Relaxed crystal structures

CaBi2Te4 (R-3m), relaxed in vdW-DF-cx:
{"group": "R-3m", "cell": {"a": 4.409, "c": 41.75}, "sites": [["Ca", "3a", 0, 0, 0], ["Bi", "6c", 0, 0, 0.4267], ["Te", "6c", 0, 0, 0.1342], ["Te", "6c", 0, 0, 0.2891]]}
